Relaxed structures: I-42d SiO2(110) on F-43m ZnS(110)

3 cells of SiO2(110) on 4 of ZnS(110), with [001] along [1-10]; the film is strained by +4.1% and +3.6% in the plane and −2.7% along its normal. The learned potential PET-MAD placed the film on the substrate, for up to three pairs of terminations. DFT then relaxed up to 6 Å on each side of the interface, with the rest of the substrate held and the rest of the film rigid, and the same atoms of each slab alone.

The strained slab of I-42d SiO2(110) alone (66 O and 33 Si atoms), relaxed in r2SCAN+rVV10:
99
Lattice="-7.595 0 0 -3.7975 -10.7409 0 0 0 32" pbc="T T F"
O -7.708 -8.217 6.999
O -6.992 -10.649 8.149
Si -6.811 -9.04 8.153
O -5.207 -8.759 8.226
O -10.273 -7.673 8.167
Si -8.65 -7.478 8.17
O -6.784 -3.757 8.22
Si -6.384 -2.204 8.213
O -7.346 -1.033 8.17
O -8.384 -5.882 8.289
O -4.78 -2.082 8.291
Si -3.931 -8.205 9.101
Si -3.88 -0.995 9.134
Si -7.67 -4.739 9.184
O -7.784 -8.321 9.319
O -4.649 -7.078 10.02
O -8.732 -3.827 9.962
O -2.805 -1.811 10.004
O -10.771 -9.205 10.111
O -4.88 -0.202 10.091
O -6.662 -5.404 10.236
Si -2.094 -2.943 10.914
Si -9.745 -10.117 10.951
Si -5.808 -6.531 11.012
O -3.184 -3.964 11.538
O -6.81 -7.618 11.646
O -6.891 -0.497 11.601
O -8.897 -9.294 12.067
O -1.23 -2.22 12.085
O -5.021 -5.825 12.226
Si -7.899 -8.193 12.71
Si -4.102 -4.612 12.71
Si -7.899 -1.032 12.71
O -5.041 -10.56 13.222
O -8.838 -6.979 13.222
O -5.041 -3.399 13.222
O -6.936 -8.765 13.878
O -3.138 -5.184 13.878
O -6.936 -1.604 13.878
Si -6 -9.983 14.39
Si -9.798 -6.403 14.39
Si -6 -2.822 14.39
O -3.144 -7.616 14.9
O -6.942 -4.035 14.9
O -3.144 -0.455 14.9
O -5.039 -9.409 15.559
O -8.837 -5.829 15.559
O -5.039 -2.249 15.559
Si -4.102 -8.193 16.07
Si -7.899 -4.612 16.07
Si -4.102 -1.032 16.07
O -8.838 -10.56 16.582
O -5.041 -6.979 16.582
O -1.243 -3.399 16.582
O -3.138 -8.765 17.238
O -6.936 -5.184 17.238
O -3.138 -1.604 17.238
Si -9.798 -9.983 17.75
Si -6.001 -6.403 17.75
Si -2.203 -2.822 17.75
O -6.942 -7.616 18.26
O -3.144 -4.035 18.26
O -6.942 -0.455 18.26
O -8.837 -9.409 18.919
O -5.039 -5.829 18.919
O -1.242 -2.249 18.919
Si -7.899 -8.193 19.43
Si -4.102 -4.612 19.43
Si -7.899 -1.032 19.43
O -5.041 -10.56 19.942
O -8.838 -6.979 19.942
O -5.041 -3.399 19.942
O -6.937 -8.766 20.601
O -3.14 -5.186 20.601
O -6.937 -1.606 20.601
Si -5.966 -9.952 21.124
Si -9.764 -6.372 21.124
Si -5.966 -2.792 21.124
O -3.067 -7.567 21.73
O -6.865 -3.986 21.73
O -3.067 -0.406 21.73
O -4.981 -9.339 22.242
O -8.778 -5.759 22.242
O -4.981 -2.179 22.242
Si -3.996 -8.226 22.867
Si -7.793 -4.645 22.867
Si -3.996 -1.065 22.867
O -8.677 -10.63 23.549
O -4.879 -7.05 23.549
O -8.677 -3.469 23.549
O -10.636 -8.976 23.937
O -6.839 -5.395 23.937
O -3.041 -1.815 23.937
Si -10.113 -10.457 24.255
Si -6.316 -6.877 24.255
Si -2.518 -3.297 24.255
O -7.065 -7.963 24.995
O -3.267 -4.383 24.995
O -7.065 -0.803 24.995
